Relaxed structures from a DFT study of interstitial H near the interface of amorphous HfO2 on amorphous SiO2

They can include metastable forms and reference structures, such as a clean host or a free molecule. Learned potentials proposed many of the starting structures, and made any amorphous part.

A periodic cell (HHf40O150Si35, charge -1), relaxed in r2SCAN:
226
Lattice="11 0 0 0 11 0 0 0 24.3671" pbc="T T T"
O 6.978 3.694 0.055
Si 7.941 2.381 0.172
Hf 8.022 7.364 0.151
Hf 3.299 10.796 0.207
O 1.17 3.262 0.572
O 0.75 8.769 0.572
O 6.979 1.275 0.934
Hf 4.309 7.637 0.889
O 9.263 2.818 1.052
Hf 10.568 4.633 1.154
O 6.227 8.026 1.217
O 1.635 0.281 1.26
O 9.011 8.727 1.409
Hf 10.798 10.446 1.407
O 8.702 5.846 1.505
Hf 7.24 10.1 1.484
O 3.973 0.926 1.859
O 3.436 9.308 1.878
O 8.969 0.166 1.991
Hf 2.201 2.11 2.078
O 0.649 5.877 2.281
O 4.158 3.417 2.528
O 3.454 6.738 2.475
Hf 5.64 1.987 2.699
O 0.137 1.387 2.862
O 5.83 10.82 2.933
O 7.366 3.04 2.986
O 0.193 9.158 3.009
Hf 9.227 1.905 3.112
O 9.818 4.131 3.225
Hf 1.638 7.659 3.225
Hf 7.905 4.997 3.254
O 7.533 9.155 3.315
O 1.495 3.452 3.422
Hf 9.331 8.301 3.425
Hf 3.732 10.48 3.501
Hf 4.034 5.125 3.688
O 5.997 5.535 3.66
O 2.527 1.018 3.918
Hf 0.4 5.004 4.332
O 8.192 0.619 4.384
O 8.373 6.688 4.359
O 10.941 7.127 4.411
O 2.757 8.787 4.466
O 5.348 1.716 4.633
O 2.209 6.001 4.582
Hf 6.689 10.122 4.871
Hf 1.146 2.004 5.032
O 10.028 2.347 5.175
O 4.7 10.194 5.216
O 3.893 3.908 5.318
O 9.294 9.114 5.325
O 7.675 4.449 5.47
O 6.181 8.188 5.477
O 4.502 6.31 5.597
O 0.314 0.182 5.689
O 1.296 3.908 5.828
Hf 6.573 6.242 5.78
O 10.205 5.323 6.027
Hf 9.23 0.353 6.098
Hf 4.142 8.397 6.147
Hf 9.871 7.329 6.239
Hf 4.482 2.24 6.363
O 2.453 1.678 6.636
Hf 9.128 3.643 6.605
Hf 2.78 5.184 6.6
O 7.336 10.665 6.713
O 8.11 6.822 7.106
O 8.42 1.854 7.169
O 0.498 8.081 7.151
Hf 0.883 10.116 7.239
O 2.828 9.758 7.322
O 4.932 0.596 7.532
O 3.186 7.051 7.469
O 5.965 2.925 7.588
O 9.858 10.354 7.796
O 3.468 3.728 7.942
O 5.12 8.788 7.885
O 0.053 3.066 8.026
O 1.281 5.537 8.011
O 5.904 5.805 8.061
Hf 6.813 1.008 8.252
Hf 1.871 2.269 8.549
O 8.858 4.283 8.505
O 0.976 0.46 8.718
Hf 1.696 7.436 8.822
Hf 7.874 6.09 9.026
Hf 4.074 10.379 8.96
Hf 5.184 4.045 9.236
Hf 10.886 4.657 9.261
O 9.881 6.541 9.262
Hf 4.938 7.412 9.328
O 3.404 1.332 9.504
O 3.214 8.536 9.637
O 6.148 10.483 9.586
O 8.484 1.133 9.661
O 0.466 8.948 9.655
O 6.971 7.672 9.768
Hf 10.16 10.798 9.78
O 3.845 5.831 9.943
O 6.039 2.237 10.043
O 6.936 4.658 10.201
O 1.448 3.582 10.301
O 1.139 6.264 10.479
Hf 8.063 2.932 10.586
O 9.122 9.286 10.734
O 9.901 3.764 10.927
O 4.087 3.689 10.992
Hf 10.469 7.659 10.97
Hf 7.09 9.379 11.015
O 10.875 1.03 11.083
O 5.154 8.379 11.239
O 3.969 10.637 11.234
Hf 4.268 1.709 11.402
Hf 2.669 5.093 11.468
O 8.878 6.629 11.75
Hf 0.344 2.674 11.971
Si 4.181 9.325 12.182
O 7.378 10.907 12.189
O 2.467 2.093 12.336
O 7.938 2.444 12.447
O 0.385 7.442 12.66
O 2.902 8.671 12.847
O 5.503 1.623 12.916
O 7.227 8.16 12.941
H 0.918 9.927 12.992
Si 7.059 1.215 13.068
O 0.999 4.383 13.124
O 3.53 5.889 13.051
Si 8.34 6.965 13.222
O 5.23 9.723 13.39
Si 2.035 1.532 13.847
O 0.451 1.808 13.777
O 2.595 0.07 14.005
O 7.672 5.722 14.005
Si 1.985 9.513 14.01
Si 6.171 8.659 14.14
Si 0.021 7.517 14.229
O 9.392 7.664 14.228
O 9.663 4.144 14.439
Si 4.343 6.042 14.436
O 5.396 7.297 14.479
O 7.49 0.937 14.6
Si 0.257 4.573 14.598
O 5.086 4.607 14.661
O 2.816 2.412 14.946
O 0.798 8.716 14.921
O 0.396 6.132 14.962
Si 8.352 4.789 15.158
O 7.106 9.379 15.249
O 3.113 9.184 15.338
Si 7.721 10.83 15.734
O 7.227 3.796 15.794
O 3.507 6.262 15.822
O 0.696 3.83 15.969
Si 5.608 3.862 16.008
O 9.277 10.856 16.216
O 5.006 2.38 16.284
Si 3.438 1.973 16.378
O 8.885 5.699 16.39
O 3.14 0.453 16.765
Si 3.332 9.845 16.754
O 0.376 1.349 16.901
O 6.931 0.225 17.079
Si 0.965 2.851 17.218
O 5.029 4.71 17.287
Si 4.238 6.14 17.267
O 4.844 9.71 17.303
Si 10.048 0.589 17.445
O 2.565 2.819 17.468
O 5.457 7.179 17.506
O 2.452 9.103 17.919
Si 8.961 5.75 17.992
Si 6.097 10.287 18.075
O 9.174 1.745 18.209
O 3.15 6.512 18.411
O 10.303 6.5 18.481
O 0.24 3.324 18.6
O 8.805 4.276 18.614
O 7.756 6.561 18.617
O 6.942 9.001 18.591
O 10.369 10.514 18.619
Si 6.471 7.465 18.722
Si 9.706 3.031 19.047
Si 2.624 7.944 19.021
O 5.819 0.173 19.399
O 1.226 7.689 19.741
Si 10.705 7.227 19.865
Si 9.815 10.162 20.102
O 5.846 7.1 20.172
O 3.644 8.448 20.207
O 9.829 8.552 20.23
O 8.316 10.716 20.347
Si 6.887 0.432 20.579
O 7.083 2.019 20.748
O 9.556 2.822 20.66
O 10.517 6.163 21.089
Si 4.643 7.569 21.134
O 10.766 10.884 21.212
Si 8.226 2.793 21.588
O 3.804 6.307 21.705
O 7.688 4.273 21.949
O 6.231 10.88 21.944
O 5.329 8.44 22.344
Si 0.344 0.348 22.641
O 0.918 1.886 22.588
O 1 7.532 22.643
O 5.12 4.265 22.669
Si 10.645 6.586 22.651
O 2.515 4.136 22.782
Si 3.789 5.173 22.876
O 1.66 10.312 22.94
O 8.433 2.019 23.019
Si 6.096 9.708 23.013
Si 6.625 4.632 23.129
O 9.385 7.44 23.128
Si 1.913 2.808 23.501
O 6.767 6.157 23.558
Si 1.538 8.723 23.558
O 10.751 5.345 23.701
O 7.483 9.349 23.773
O 10.396 0.078 23.892
O 3.136 8.672 23.859
O 3.068 1.806 24.049
O 3.865 5.958 24.279
O 5.256 10.281 24.298

A periodic cell (HHf40O150Si35, charge -1), relaxed in r2SCAN:
226
Lattice="11 0 0 0 11 0 0 0 24.3671" pbc="T T T"
O 7.014 3.695 0.059
Si 7.97 2.374 0.174
Hf 8.034 7.337 0.177
Hf 3.307 10.771 0.195
O 1.215 3.244 0.56
O 0.79 8.749 0.561
O 6.99 1.258 0.899
Hf 4.327 7.621 0.895
O 9.288 2.795 1.065
Hf 10.583 4.602 1.144
O 1.633 0.282 1.218
O 6.245 7.991 1.244
O 9.03 8.71 1.407
Hf 10.807 10.425 1.383
O 8.719 5.806 1.489
Hf 7.248 10.079 1.482
O 3.969 0.898 1.848
O 3.418 9.284 1.865
O 8.979 0.149 1.966
Hf 2.205 2.091 2.082
O 0.654 5.851 2.262
O 4.146 3.385 2.509
O 3.452 6.72 2.465
Hf 5.638 1.963 2.68
O 0.141 1.351 2.856
O 5.825 10.797 2.914
O 7.367 3.009 2.966
O 0.202 9.148 2.989
Hf 9.232 1.878 3.108
O 9.819 4.105 3.219
Hf 7.907 4.967 3.246
Hf 1.634 7.64 3.202
O 7.538 9.143 3.306
O 1.486 3.427 3.414
Hf 9.338 8.292 3.416
Hf 3.722 10.456 3.491
O 5.988 5.499 3.641
Hf 4.02 5.1 3.67
O 2.52 0.99 3.911
Hf 0.393 4.981 4.319
O 8.368 6.673 4.321
O 8.182 0.593 4.364
O 10.933 7.106 4.383
O 2.749 8.764 4.448
O 5.34 1.694 4.606
O 2.195 5.977 4.561
Hf 6.67 10.102 4.856
Hf 1.132 1.964 5.031
O 10.019 2.309 5.16
O 4.681 10.18 5.208
O 3.876 3.888 5.298
O 9.296 9.101 5.309
O 7.679 4.431 5.443
O 6.154 8.167 5.441
O 4.476 6.293 5.558
O 0.303 0.147 5.712
Hf 6.542 6.219 5.739
O 1.279 3.883 5.814
O 10.196 5.301 6.012
Hf 9.216 0.319 6.082
Hf 4.121 8.373 6.13
Hf 9.861 7.303 6.209
Hf 4.465 2.214 6.334
O 2.441 1.657 6.617
Hf 9.126 3.607 6.591
Hf 2.756 5.16 6.579
O 7.309 10.646 6.688
O 8.08 6.828 7.047
O 0.485 8.022 7.126
O 8.404 1.825 7.154
O 2.79 9.736 7.336
Hf 0.833 10.062 7.275
O 3.145 7.032 7.426
O 4.91 0.576 7.507
O 5.942 2.913 7.542
O 9.799 10.306 7.78
O 3.442 3.701 7.915
O 5.093 8.74 7.87
O 0.016 3.058 7.992
O 1.273 5.502 8.025
O 5.863 5.798 7.989
Hf 6.782 0.999 8.232
Hf 1.859 2.242 8.534
O 8.815 4.267 8.475
O 0.884 0.481 8.691
Hf 1.7 7.401 8.813
Hf 7.812 6.068 8.927
Hf 4.047 10.367 8.946
Hf 5.127 4.018 9.206
Hf 10.842 4.629 9.24
O 9.812 6.503 9.25
Hf 4.926 7.389 9.33
O 3.359 1.276 9.48
O 6.108 10.451 9.537
O 0.454 8.935 9.558
O 8.457 1.14 9.668
O 3.212 8.503 9.652
Hf 10.08 10.85 9.749
O 6.949 7.613 9.782
O 3.807 5.802 9.885
O 5.994 2.223 9.974
O 6.861 4.685 10.147
O 1.422 3.537 10.264
O 1.094 6.264 10.499
Hf 7.967 2.976 10.576
O 9.091 9.301 10.672
O 9.882 3.695 10.884
Hf 10.417 7.695 10.881
O 4.046 3.651 10.979
Hf 7.064 9.385 10.994
O 10.931 0.897 11.139
O 5.145 8.34 11.293
O 3.933 10.6 11.26
Hf 4.333 1.671 11.442
Hf 2.636 5.049 11.436
Hf 0.311 2.615 11.903
O 8.967 6.675 11.891
O 7.186 10.916 12.092
Si 4.205 9.32 12.209
O 2.449 1.931 12.341
O 7.699 2.695 12.406
O 0.366 7.909 12.561
O 5.581 1.606 12.848
O 1.065 4.381 12.959
O 3.532 5.903 12.987
O 7.27 8.245 13.017
O 2.923 8.707 12.987
Si 7.289 1.212 13.142
Si 8.399 7.08 13.327
H 8.781 0.955 13.366
O 5.188 9.728 13.459
Si 1.932 1.474 13.835
O 0.405 1.961 13.794
O 2.051 10.899 14.005
Si 0.074 7.636 14.113
O 7.728 5.87 14.159
Si 6.165 8.684 14.192
O 9.684 4.182 14.263
O 9.472 7.805 14.31
Si 0.281 4.594 14.414
Si 4.349 6.033 14.368
O 5.386 7.296 14.445
Si 2.322 9.374 14.352
O 5.079 4.598 14.614
O 0.466 6.178 14.651
O 6.976 0.922 14.767
O 2.863 2.212 14.91
O 0.97 8.705 14.915
Si 8.428 4.773 15.131
O 7.023 9.37 15.384
O 3.393 9.286 15.561
O 3.466 6.279 15.731
O 7.249 3.831 15.763
O 0.745 3.925 15.815
Si 7.563 10.889 15.816
Si 5.628 3.905 15.978
O 9.163 0.022 16.173
Si 3.418 2.016 16.409
O 4.971 2.463 16.352
O 9.161 5.469 16.398
O 0.289 1.477 16.85
O 3.081 0.522 16.902
Si 3.358 9.95 17.027
Si 0.9 2.98 17.111
O 5.081 4.84 17.217
Si 4.174 6.196 17.192
O 6.937 0.219 17.269
Si 9.954 0.72 17.408
O 2.5 2.93 17.392
O 5.259 7.36 17.501
O 4.777 9.854 17.703
Si 8.94 5.767 17.958
O 2.361 9.095 17.973
O 9.125 1.886 18.208
O 7.606 6.589 18.155
O 3.033 6.468 18.319
Si 6.136 10.341 18.321
O 0.16 3.518 18.463
O 10.191 6.618 18.504
Si 6.397 7.473 18.644
O 10.291 10.625 18.571
O 8.722 4.408 18.794
O 6.921 8.995 18.754
Si 2.589 7.878 19.027
Si 9.685 3.154 19.053
O 5.861 0.243 19.618
O 1.214 7.638 19.782
Si 10.664 7.273 19.895
O 5.876 6.965 20.1
O 3.68 8.354 20.148
Si 9.845 10.248 20.087
O 9.856 8.639 20.233
O 8.366 10.799 20.429
Si 6.967 0.538 20.738
O 9.652 2.886 20.667
O 7.165 2.127 20.81
O 10.454 6.192 21.092
Si 4.713 7.523 21.085
O 10.859 10.935 21.155
Si 8.339 2.88 21.625
O 3.873 6.301 21.726
O 7.797 4.352 22.002
O 6.344 0.011 22.123
O 5.416 8.508 22.194
Si 0.392 0.338 22.623
O 0.96 1.875 22.589
O 1.011 7.497 22.638
O 5.181 4.247 22.651
Si 10.644 6.568 22.663
O 2.572 4.117 22.776
Si 3.849 5.151 22.883
O 1.694 10.281 22.921
O 8.532 2.066 23.031
Si 6.135 9.708 23.021
Si 6.669 4.646 23.141
O 9.402 7.429 23.162
Si 1.968 2.789 23.494
Si 1.569 8.688 23.542
O 6.747 6.177 23.564
O 10.76 5.305 23.682
O 10.418 0.034 23.847
O 3.17 8.625 23.825
O 7.502 9.31 23.789
O 3.123 1.771 24.008
O 3.913 5.924 24.292
O 5.257 10.191 24.318

A periodic cell (HHf40O150Si35, charge -1), relaxed in r2SCAN:
226
Lattice="11 0 0 0 11 0 0 0 24.3671" pbc="T T T"
Hf 8.006 7.386 0.137
Si 7.97 2.41 0.23
O 6.99 3.715 0.155
Hf 3.271 10.772 0.226
O 0.782 8.691 0.47
O 1.16 3.284 0.564
Hf 4.317 7.616 0.898
O 7.01 1.275 0.958
O 9.292 2.841 1.111
Hf 10.583 4.663 1.135
O 1.548 0.278 1.249
O 6.222 8.074 1.236
Hf 10.77 10.311 1.221
O 9.034 8.733 1.376
O 8.704 5.862 1.485
Hf 7.256 10.116 1.479
O 9.055 0.17 1.942
O 3.947 0.891 1.873
O 3.387 9.287 1.868
Hf 2.192 2.113 2.069
O 0.651 5.903 2.271
O 4.193 3.387 2.504
O 3.455 6.727 2.489
Hf 5.65 1.967 2.7
O 0.205 9.128 2.928
O 5.818 10.796 2.918
O 0.21 1.559 2.978
O 7.38 3.016 3.003
Hf 9.261 1.902 3.105
O 9.826 4.158 3.234
Hf 7.895 4.983 3.213
Hf 1.645 7.655 3.215
O 7.563 9.166 3.291
O 1.629 3.553 3.409
Hf 9.35 8.295 3.403
Hf 3.711 10.469 3.502
O 5.969 5.496 3.635
Hf 3.983 5.072 3.671
O 2.542 1.02 3.929
O 8.193 0.594 4.346
Hf 0.4 5.017 4.322
O 8.35 6.679 4.32
O 10.928 7.127 4.404
O 2.735 8.79 4.474
O 5.357 1.691 4.634
O 2.198 6.014 4.604
Hf 6.672 10.108 4.843
Hf 1.119 2.003 4.995
O 9.994 2.33 5.185
O 4.683 10.184 5.215
O 3.889 3.891 5.33
O 9.292 9.101 5.298
O 7.649 4.437 5.444
O 6.153 8.179 5.427
O 4.482 6.298 5.582
O 0.293 0.176 5.683
Hf 6.54 6.226 5.702
O 1.271 3.894 5.819
O 10.184 5.312 6.021
Hf 9.206 0.35 6.073
Hf 4.122 8.373 6.129
Hf 9.833 7.311 6.219
Hf 4.452 2.199 6.348
O 2.43 1.647 6.62
Hf 9.092 3.624 6.573
Hf 2.759 5.158 6.596
O 7.302 10.651 6.685
O 8.373 1.837 7.149
O 8.053 6.806 7.061
O 0.469 8.042 7.128
Hf 0.836 10.085 7.228
O 2.785 9.72 7.34
O 4.892 0.556 7.533
O 3.152 7.024 7.454
O 5.921 2.883 7.592
O 9.807 10.313 7.756
O 3.429 3.684 7.942
O 5.089 8.733 7.88
O 0.014 3.044 8
O 1.26 5.501 8.034
O 5.844 5.756 8.054
Hf 6.773 0.977 8.233
Hf 1.835 2.239 8.514
O 8.811 4.245 8.478
O 0.892 0.457 8.693
Hf 1.666 7.408 8.8
Hf 7.802 6.028 8.947
Hf 4.037 10.329 8.948
Hf 5.121 3.995 9.246
Hf 10.826 4.617 9.24
O 9.804 6.492 9.244
Hf 4.902 7.348 9.32
O 3.338 1.26 9.504
O 8.443 1.117 9.641
O 0.429 8.937 9.587
O 6.102 10.429 9.579
O 3.186 8.476 9.652
Hf 10.092 10.789 9.735
O 6.936 7.584 9.795
O 3.812 5.761 9.919
O 5.976 2.188 10.044
O 6.884 4.617 10.189
O 1.391 3.521 10.275
O 1.08 6.261 10.505
Hf 7.976 2.891 10.6
O 9.059 9.247 10.643
O 9.841 3.69 10.895
Hf 10.417 7.664 10.905
O 4.001 3.617 11.016
Hf 7.051 9.327 10.999
O 10.833 0.898 11.138
O 5.118 8.292 11.268
O 3.902 10.555 11.251
Hf 4.191 1.642 11.405
Hf 2.594 5.041 11.455
Hf 0.272 2.607 11.916
O 8.997 6.603 11.892
O 7.36 10.881 12.121
Si 4.188 9.27 12.193
O 2.371 1.861 12.34
O 7.851 2.412 12.459
O 0.357 7.923 12.582
O 5.441 1.525 12.901
O 1.067 4.329 12.977
O 3.482 5.888 12.997
O 7.277 8.163 12.959
O 2.941 8.671 13.018
Si 7.009 1.142 13.063
Si 8.416 7.015 13.324
O 5.25 9.701 13.372
O 0.331 1.899 13.786
Si 1.857 1.411 13.857
O 1.988 10.837 13.989
Si 0.077 7.611 14.137
Si 6.18 8.623 14.139
O 9.69 4.154 14.245
O 7.732 5.816 14.153
O 9.469 7.765 14.306
Si 0.283 4.554 14.447
Si 4.324 6.008 14.366
O 5.366 7.265 14.383
Si 2.332 9.337 14.387
O 7.439 0.802 14.567
O 5.056 4.573 14.582
O 0.469 6.142 14.636
O 2.822 2.153 14.891
O 1.009 8.63 14.959
Si 8.435 4.716 15.137
O 7.049 9.294 15.304
O 3.45 9.312 15.551
O 7.232 3.776 15.704
O 3.488 6.276 15.746
Si 7.806 10.729 15.72
O 0.741 3.893 15.84
Si 5.625 3.879 15.944
O 9.35 10.629 16.119
O 4.975 2.426 16.265
Si 3.414 2.002 16.391
O 9.143 5.417 16.404
H 9.095 1.864 16.479
O 3.121 0.515 16.914
O 0.399 1.448 16.957
Si 3.432 9.952 17.039
O 7.034 0.195 17.07
Si 0.931 2.96 17.168
O 5.114 4.814 17.189
Si 4.231 6.186 17.195
Si 9.861 0.842 17.296
O 2.557 2.965 17.365
O 5.322 7.353 17.467
O 4.862 9.887 17.7
Si 8.964 5.702 17.979
O 2.451 9.063 17.963
O 7.613 6.5 18.207
Si 6.278 10.371 18.205
O 3.126 6.447 18.349
O 10.22 10.555 18.416
O 0.259 3.57 18.527
O 10.2 6.609 18.468
Si 6.46 7.491 18.616
O 7.031 9.001 18.642
O 9.366 1.737 18.712
O 8.807 4.346 18.819
Si 2.635 7.856 19.03
Si 9.831 3.159 19.226
O 6.082 0.329 19.474
O 1.251 7.567 19.737
Si 10.685 7.279 19.847
Si 9.911 10.275 19.955
O 5.912 7.055 20.089
O 3.674 8.362 20.188
O 9.947 8.662 20.209
O 8.456 10.732 20.527
Si 7.1 0.56 20.691
O 7.316 2.146 20.829
O 9.781 3.12 20.878
O 10.978 10.967 21.018
O 10.434 6.205 21.056
Si 4.743 7.548 21.093
Si 8.404 2.951 21.701
O 3.94 6.293 21.735
O 6.332 0.034 22.021
O 7.764 4.385 22.098
O 5.426 8.523 22.223
Si 0.426 0.327 22.512
O 0.986 1.868 22.584
Si 10.63 6.593 22.614
O 1.016 7.504 22.56
O 5.152 4.218 22.735
O 2.551 4.128 22.779
Si 3.833 5.154 22.897
O 1.735 10.284 22.891
Si 6.121 9.783 22.983
O 8.539 2.111 23.106
O 9.379 7.443 23.134
Si 6.629 4.648 23.223
Si 1.932 2.813 23.511
Si 1.598 8.676 23.466
O 10.757 5.36 23.677
O 6.675 6.184 23.65
O 10.424 10.976 23.712
O 3.182 8.62 23.827
O 7.476 9.381 23.793
O 3.061 1.82 24.131
O 3.855 5.931 24.308
O 5.22 10.306 24.251

A periodic cell (HHf40O150Si35, charge +1), relaxed in r2SCAN:
226
Lattice="11 0 0 0 11 0 0 0 24.3671" pbc="T T T"
O 7.034 3.691 0.117
Si 7.987 2.369 0.221
Hf 8.044 7.355 0.173
Hf 3.326 10.77 0.221
O 1.224 3.268 0.58
O 0.818 8.728 0.601
O 7.009 1.252 0.943
Hf 4.34 7.608 0.895
O 9.312 2.791 1.101
Hf 10.606 4.608 1.158
O 6.254 8.028 1.244
O 1.646 0.275 1.276
O 9.038 8.704 1.43
Hf 10.827 10.408 1.41
O 8.73 5.806 1.481
Hf 7.258 10.081 1.491
O 3.983 0.896 1.878
O 3.455 9.285 1.87
O 9.003 0.139 1.997
Hf 2.227 2.1 2.091
O 0.653 5.864 2.298
O 4.157 3.379 2.518
O 3.446 6.705 2.46
Hf 5.652 1.956 2.696
O 0.158 1.356 2.934
O 5.831 10.793 2.932
O 7.378 3.006 2.986
O 0.205 9.135 3.027
Hf 9.243 1.872 3.127
O 9.82 4.115 3.244
Hf 7.914 4.962 3.198
Hf 1.632 7.627 3.21
O 7.547 9.149 3.329
O 1.5 3.444 3.427
Hf 9.336 8.291 3.44
Hf 3.723 10.455 3.501
O 5.989 5.496 3.626
Hf 4.016 5.091 3.656
O 2.549 1.009 3.95
Hf 0.39 4.973 4.344
O 8.346 6.662 4.313
O 8.186 0.589 4.392
O 10.926 7.097 4.428
O 2.775 8.743 4.459
O 5.364 1.685 4.632
O 2.196 5.976 4.581
Hf 6.667 10.118 4.856
Hf 1.13 1.958 5.041
O 10.01 2.316 5.188
O 4.674 10.191 5.231
O 3.89 3.887 5.306
O 6.145 8.182 5.447
O 9.298 9.094 5.357
O 7.659 4.42 5.455
O 4.481 6.301 5.548
Hf 6.553 6.223 5.669
O 0.302 0.158 5.801
O 1.292 3.875 5.834
Hf 9.22 0.304 6.101
O 10.185 5.286 6.06
Hf 4.133 8.376 6.114
Hf 9.882 7.302 6.238
Hf 4.439 2.199 6.325
Hf 9.097 3.597 6.572
Hf 2.774 5.173 6.559
O 2.427 1.646 6.662
O 7.316 10.609 6.715
O 8.068 6.801 7.03
O 8.358 1.823 7.127
O 0.483 8.088 7.151
O 2.76 9.722 7.404
Hf 0.808 10.117 7.405
O 4.908 0.551 7.516
O 3.224 7.027 7.476
O 5.916 2.887 7.562
O 3.437 3.721 7.914
O 5.103 8.778 7.894
O 9.793 10.415 7.893
O 10.996 3.06 8
O 1.255 5.571 7.975
O 5.845 5.784 8.016
Hf 6.778 0.961 8.19
Hf 1.848 2.295 8.571
O 8.736 4.173 8.552
Hf 1.72 7.436 8.786
O 0.898 0.524 8.897
Hf 7.81 6.071 8.899
Hf 4.045 10.344 8.939
Hf 5.114 4.023 9.17
Hf 10.893 4.651 9.213
O 9.801 6.509 9.209
Hf 4.92 7.366 9.291
O 3.414 1.309 9.49
O 8.477 1.21 9.615
O 0.484 8.979 9.572
O 6.137 10.48 9.609
O 3.231 8.487 9.692
O 6.98 7.635 9.751
O 3.791 5.784 9.898
Hf 10.1 10.954 9.857
O 6.061 2.258 10.003
O 1.477 3.663 10.117
O 6.827 4.73 10.186
Hf 7.981 3.054 10.343
O 1.083 6.303 10.487
O 9.104 9.307 10.632
Hf 10.438 7.709 10.839
O 9.816 3.855 10.909
O 4.057 3.622 10.954
Hf 7.084 9.342 10.962
O 3.926 10.572 11.244
Hf 2.594 4.982 11.329
O 5.177 8.3 11.257
O 10.65 1.129 11.388
Hf 4.263 1.665 11.368
O 9.052 6.642 11.912
Si 4.211 9.268 12.149
O 7.497 10.882 12.125
O 2.53 1.872 12.369
O 8.187 2.401 12.374
Hf 10.296 2.686 12.44
O 0.356 8.03 12.537
O 5.652 1.67 12.798
Si 7.169 1.191 12.969
O 0.815 4.057 13.048
O 3.389 5.787 13.001
O 7.289 8.175 12.966
O 3.001 8.611 13
Si 8.45 7.062 13.322
O 5.259 9.735 13.346
Si 2.022 1.38 13.785
O 0.362 1.584 14.024
O 2.212 10.822 13.99
Si 0.082 7.679 14.07
Si 6.164 8.634 14.106
O 7.803 5.829 14.157
O 9.642 3.996 14.336
Si 4.284 5.999 14.321
O 5.343 7.267 14.328
O 9.483 7.84 14.316
Si 2.424 9.288 14.368
O 7.591 0.924 14.517
Si 0.247 4.584 14.484
O 0.411 6.161 14.526
O 5.068 4.59 14.586
O 2.753 2.222 14.932
O 1.045 8.652 14.919
H 0.122 1.457 14.971
Si 8.387 4.726 15.184
O 7.042 9.376 15.254
O 3.484 9.228 15.587
O 3.454 6.277 15.708
Si 7.656 10.84 15.709
O 7.199 3.79 15.763
O 0.713 3.959 15.888
Si 5.571 3.905 15.969
O 4.916 2.451 16.3
O 9.187 10.894 16.291
Si 3.37 1.987 16.407
O 9.184 5.39 16.413
O 3.045 0.476 16.839
O 0.196 1.514 16.761
O 6.763 0.295 16.965
Si 3.362 9.915 17.05
Si 0.878 2.985 17.169
O 5.058 4.844 17.201
Si 4.191 6.229 17.163
O 2.468 2.877 17.426
O 5.296 7.394 17.389
Si 9.959 0.681 17.49
O 4.73 9.886 17.827
Si 8.931 5.734 17.978
O 2.34 9.068 17.963
O 7.604 6.581 18.094
Si 6.173 10.417 18.175
O 9.103 1.836 18.26
O 3.089 6.49 18.317
O 0.135 3.459 18.519
O 10.186 6.566 18.524
Si 6.44 7.562 18.529
O 7.033 9.075 18.478
O 10.426 10.647 18.635
O 8.69 4.369 18.799
Si 2.595 7.874 19.045
Si 9.648 3.122 19.112
O 6.039 0.34 19.464
O 1.22 7.581 19.77
Si 10.673 7.236 19.909
O 5.921 7.155 20.01
Si 9.918 10.227 20.135
O 3.651 8.369 20.181
O 9.882 8.618 20.22
O 8.441 10.798 20.425
Si 7.037 0.539 20.696
O 9.663 2.883 20.717
O 7.203 2.126 20.844
O 10.464 6.173 21.115
Si 4.744 7.55 21.064
O 10.919 10.899 21.209
Si 8.354 2.875 21.687
O 3.977 6.257 21.662
O 6.337 10.949 22.011
O 7.823 4.348 22.062
O 5.426 8.479 22.225
O 0.98 1.88 22.619
O 1.018 7.521 22.642
Si 0.427 0.34 22.674
O 5.207 4.215 22.692
Si 10.66 6.578 22.68
O 2.596 4.117 22.768
Si 3.883 5.144 22.86
Si 6.147 9.714 23.003
O 1.728 10.291 22.982
O 8.541 2.047 23.08
Si 6.682 4.636 23.195
O 9.41 7.44 23.16
Si 1.984 2.808 23.517
O 6.748 6.169 23.611
Si 1.592 8.684 23.574
O 10.786 5.326 23.708
O 3.193 8.62 23.844
O 7.514 9.334 23.788
O 10.441 0.031 23.884
O 3.119 1.793 24.081
O 3.916 5.941 24.256
O 5.273 10.251 24.278
